Relaxed surfaces of Cu3SbSn2 (P63/mmc)

Miller indices refer to the conventional cell with roughly a = 4.1 Å, c = 15.0 Å. A slab's termination, or an adsorbate's site, needn't be the most stable one. Unless it was free, the lattice is the bulk crystal's, which may come from another functional.

A (10-10) slab (18 Cu, 6 Sb and 12 Sn atoms), relaxed in r2SCAN+rVV10:
36
Lattice="4.1411 0 0 0 15.0096 0 0 0 23.8435" pbc="T T F"
Sn 0 1.241 7.29
Sn 0 6.264 7.29
Sb 0 11.257 7.362
Cu 2.071 0.013 8.424
Cu 2.071 2.466 8.419
Cu 2.071 5.039 8.419
Cu 2.071 7.492 8.424
Cu 2.071 10.037 8.478
Cu 2.071 12.477 8.478
Sb 0 3.752 9.306
Sn 0 8.739 9.388
Sn 0 13.775 9.388
Sn 2.071 1.225 10.82
Sn 2.071 6.28 10.82
Sb 2.071 11.257 10.911
Cu 0 0 11.922
Cu 0 2.494 11.911
Cu 0 5.011 11.911
Cu 0 7.505 11.922
Cu 0 9.999 11.933
Cu 0 12.515 11.933
Sb 2.071 3.752 12.933
Sn 2.071 8.729 13.023
Sn 2.071 13.785 13.023
Sn 0 1.235 14.455
Sn 0 6.27 14.455
Sb 0 11.257 14.537
Cu 2.071 2.532 15.365
Cu 2.071 4.972 15.365
Cu 2.071 7.517 15.419
Cu 2.071 9.971 15.424
Cu 2.071 12.543 15.424
Cu 2.071 14.997 15.419
Sb 0 3.752 16.481
Sn 0 8.746 16.553
Sn 0 13.769 16.553

A (21-30) slab (48 Cu, 16 Sb and 32 Sn atoms), relaxed in r2SCAN+rVV10:
96
Lattice="10.9563 0 0 0 15.0096 0 0 0 25.124" pbc="T T F"
Sb 2.707 3.674 7.541
Sn 2.716 8.648 7.461
Sn 2.715 13.71 7.461
Sn 4.446 1.221 8.044
Sn 4.446 6.126 8.045
Sb 4.479 11.18 8.009
Cu 6.7 2.387 8.748
Cu 6.7 4.958 8.748
Cu 6.72 7.418 8.666
Cu 6.725 9.937 8.71
Cu 6.725 12.422 8.711
Cu 6.72 14.939 8.668
Sn 9.045 8.652 8.829
Sn 9.045 13.706 8.83
Sb 8.963 3.673 8.888
Sb 0.555 11.179 8.853
Sn 0.654 1.138 9.043
Sn 0.654 6.21 9.042
Cu 0.661 3.674 9.22
Cu 0.747 8.703 9.352
Cu 0.746 13.654 9.353
Cu 2.949 7.406 9.935
Cu 2.907 9.943 9.904
Cu 2.907 12.416 9.904
Cu 2.949 14.951 9.935
Cu 2.926 2.429 9.989
Cu 2.925 4.918 9.989
Sn 5.217 8.654 10.391
Sn 5.217 13.703 10.393
Sb 5.248 3.674 10.467
Sn 7.862 1.127 10.705
Sn 7.862 6.22 10.703
Sb 7.892 11.179 10.683
Cu 10.187 9.926 11.029
Cu 10.187 12.431 11.03
Cu 10.123 2.438 11.061
Cu 10.123 4.909 11.06
Cu 10.159 7.443 11.054
Cu 10.159 14.913 11.055
Sb 1.44 3.674 11.881
Sn 1.522 8.641 11.896
Sn 1.522 13.716 11.896
Sb 3.882 11.178 12.087
Sn 3.87 1.153 12.162
Sn 3.871 6.195 12.161
Cu 6.24 9.92 12.54
Cu 6.24 12.437 12.541
Cu 6.282 2.416 12.584
Cu 6.282 4.932 12.583
Cu 6.261 7.426 12.561
Cu 6.261 14.931 12.563
Sb 8.64 3.674 13.037
Sn 8.651 8.657 12.962
Sn 8.651 13.699 12.963
Sn 0.043 1.136 13.228
Sn 0.044 6.211 13.227
Sb 0.125 11.178 13.243
Cu 2.334 2.421 14.095
Cu 2.334 4.926 14.094
Cu 2.362 7.408 14.069
Cu 2.398 9.943 14.063
Cu 2.398 12.414 14.064
Cu 2.362 14.948 14.07
Sb 4.63 3.674 14.441
Sn 4.66 8.632 14.419
Sn 4.66 13.725 14.421
Sn 7.305 1.149 14.733
Sn 7.305 6.199 14.731
Sb 7.274 11.178 14.657
Cu 9.596 9.934 15.135
Cu 9.596 12.423 15.135
Cu 9.614 2.438 15.22
Cu 9.614 4.911 15.22
Cu 9.573 7.446 15.189
Cu 9.573 14.911 15.189
Cu 0.818 1.198 15.772
Cu 0.819 6.15 15.771
Cu 0.904 11.179 15.904
Sn 0.911 8.643 16.081
Sn 0.912 13.715 16.082
Sb 3.559 11.178 16.236
Sn 3.476 1.147 16.294
Sb 1.01 3.674 16.271
Sn 3.476 6.201 16.294
Cu 5.796 2.432 16.414
Cu 5.797 4.918 16.413
Cu 5.822 9.892 16.376
Cu 5.822 12.463 16.376
Cu 5.802 7.435 16.456
Cu 5.801 14.923 16.458
Sb 8.042 3.675 17.115
Sn 8.076 8.725 17.079
Sn 8.075 13.631 17.079
Sb 9.815 11.178 17.583
Sn 9.805 1.143 17.663
Sn 9.806 6.205 17.663

A (10-13) slab (48 Cu, 16 Sb and 32 Sn atoms), relaxed in r2SCAN+rVV10:
96
Lattice="8.2822 0 0 2.0706 18.4673 0 0 0 25.9393" pbc="T T F"
Cu 2.086 11.996 7.591
Cu 6.213 11.983 7.578
Sn 8.283 3.389 8.209
Sb 2.05 9.585 8.271
Sb 6.247 9.572 8.262
Sn 4.139 15.89 8.307
Sn 8.304 15.912 8.326
Sn 4.138 3.52 8.37
Sn 6.038 6.33 8.549
Sb 4.138 0.263 8.617
Sn 2.247 6.33 8.565
Cu 6.231 14.252 8.614
Cu 2.073 1.819 8.733
Cu 6.199 1.827 8.732
Cu 8.29 7.982 8.725
Cu 4.145 8.095 8.728
Cu 2.07 14.243 8.67
Sb 8.27 0.241 8.867
Sn 8.284 12.63 8.876
Sn 4.155 12.667 8.878
Cu 8.281 5.68 9.73
Cu 1.987 4.01 10.001
Cu 6.294 4.014 9.997
Cu 4.154 10.187 10.014
Cu 8.288 10.16 10.018
Cu 6.218 16.341 9.993
Cu 2.084 16.313 10.057
Sn 6.214 13.892 11.232
Sn 2.009 1.615 11.291
Sn 6.275 1.615 11.289
Sb 4.139 7.608 11.268
Sn 2.069 13.883 11.287
Cu 6.214 18.447 11.305
Sb 8.281 7.821 11.362
Cu 2.017 6.003 11.503
Cu 6.266 6.006 11.497
Cu 4.145 12.197 11.523
Cu 8.287 12.184 11.529
Sn 4.144 4.308 11.558
Cu 2.074 18.31 11.578
Sn 2.09 10.468 11.719
Sn 6.209 10.473 11.729
Sb 4.182 16.607 11.672
Sb 8.262 16.607 11.67
Sn 8.281 4.193 11.904
Cu 4.142 1.983 12.883
Cu 6.204 8.049 12.97
Cu 2.077 8.051 12.97
Cu 4.135 14.259 12.97
Cu 8.29 14.26 12.969
Cu 8.281 1.859 13.056
Sn 6.213 18.116 14.035
Sn 4.122 11.841 14.221
Sn 8.285 11.836 14.21
Sb 2.03 5.702 14.267
Sb 6.232 5.702 14.269
Cu 4.137 3.999 14.362
Cu 2.066 10.112 14.416
Cu 6.207 10.126 14.41
Cu 4.195 16.306 14.436
Cu 8.228 16.304 14.443
Sn 2.068 18.001 14.381
Sn 2.132 2.226 14.648
Sn 6.148 2.227 14.65
Cu 8.28 3.863 14.635
Sb 6.213 14.488 14.578
Sn 4.142 8.426 14.652
Sn 8.28 8.417 14.707
Sb 2.073 14.701 14.672
Cu 4.128 5.996 15.882
Cu 8.276 5.968 15.946
Cu 2.058 12.122 15.925
Cu 6.206 12.149 15.922
Cu 4.225 18.299 15.938
Cu 8.2 18.295 15.942
Cu 6.213 16.629 16.209
Sb 4.153 3.601 17.073
Sn 2.057 9.643 17.061
Sn 6.209 9.679 17.063
Cu 2.068 2.023 17.207
Cu 6.225 2.015 17.208
Cu 2.066 14.214 17.211
Cu 6.204 14.328 17.214
Sb 8.285 3.579 17.323
Cu 4.141 8.066 17.269
Cu 8.263 8.057 17.325
Sn 3.964 15.979 17.374
Sn 8.455 15.979 17.391
Sn 8.285 0.322 17.57
Sn 2.072 6.419 17.632
Sn 6.19 6.397 17.613
Sn 4.141 0.453 17.73
Sb 4.162 12.724 17.669
Sb 8.247 12.737 17.678
Cu 4.126 10.314 18.348
Cu 8.281 10.327 18.361

A (11-23) slab (36 Cu, 12 Sb and 24 Sn atoms), relaxed in r2SCAN+rVV10 with the first 27 atoms held:
72
Lattice="7.1726 0 0 3.5863 16.2441 0 0 0 25.7456" pbc="T T F"
Sn 5.977 5.682 10.939
Sb 2.391 0.3 10.953
Sn 9.563 11.162 10.966
Cu 7.173 1.457 11.432
Cu 3.586 6.869 11.431
Cu 7.173 12.285 11.431
Sn 4.782 2.644 11.923
Sb 8.368 8.026 11.909
Sn 4.782 13.408 11.896
Cu 7.173 3.767 12.388
Cu 3.586 9.183 12.388
Cu 7.173 14.596 12.387
Sn 2.391 4.89 12.852
Sn 5.977 10.371 12.88
Sb 9.563 15.753 12.866
Cu 3.586 0.665 13.345
Cu 7.173 6.078 13.344
Cu 3.586 11.494 13.344
Sn 1.195 1.853 13.836
Sb 4.782 7.235 13.823
Sn 8.368 12.617 13.809
Cu 3.586 2.976 14.301
Cu 7.173 8.391 14.301
Cu 3.586 13.804 14.3
Sn 5.977 4.099 14.766
Sn 2.391 9.579 14.793
Sb 5.977 14.961 14.779
Sn 9.385 12.603 7.315
Sb 8.156 9.775 7.844
Cu 7.135 13.806 7.818
Sn 4.692 4.356 7.895
Sn 4.804 15.005 8.116
Cu 3.478 10.66 8.637
Sb 5.999 0.743 8.717
Cu 7.133 5.16 8.691
Cu 7.166 16.096 8.704
Sn 2.399 6.143 8.774
Sn 5.999 11.744 8.939
Cu 7.296 7.557 9.425
Cu 3.783 2.208 9.453
Cu 3.673 13.028 9.505
Cu 2.415 8.636 9.684
Cu 6.11 3.129 9.757
Sn 1.465 3.307 9.907
Sb 4.957 8.749 9.864
Sn 8.452 14.157 10.015
Cu 3.665 4.541 10.51
Cu 7.255 9.943 10.474
Cu 3.609 15.351 10.532
Cu 3.658 5.32 15.244
Cu 7.237 10.71 15.246
Cu 3.623 16.143 15.211
Sn 4.875 11.853 15.676
Sn 4.801 1.053 15.765
Sb 8.547 6.527 15.905
Cu 6.012 6.626 16.043
Cu 7.264 13.06 16.089
Cu 7.212 2.225 16.201
Cu 3.719 7.698 16.279
Sn 2.42 3.499 16.784
Sb 9.589 14.354 16.843
Sn 5.997 9.119 16.976
Cu 7.069 4.574 17.096
Cu 3.517 10.036 17.098
Cu 7.095 15.305 17.176
Sn 1.133 0.251 17.669
Sn 8.345 11.192 17.73
Cu 3.493 1.424 17.934
Sb 4.578 5.466 17.873
Cu 3.646 12.365 17.887
Sn 5.768 2.632 18.431
Sb 6.084 13.19 18.418
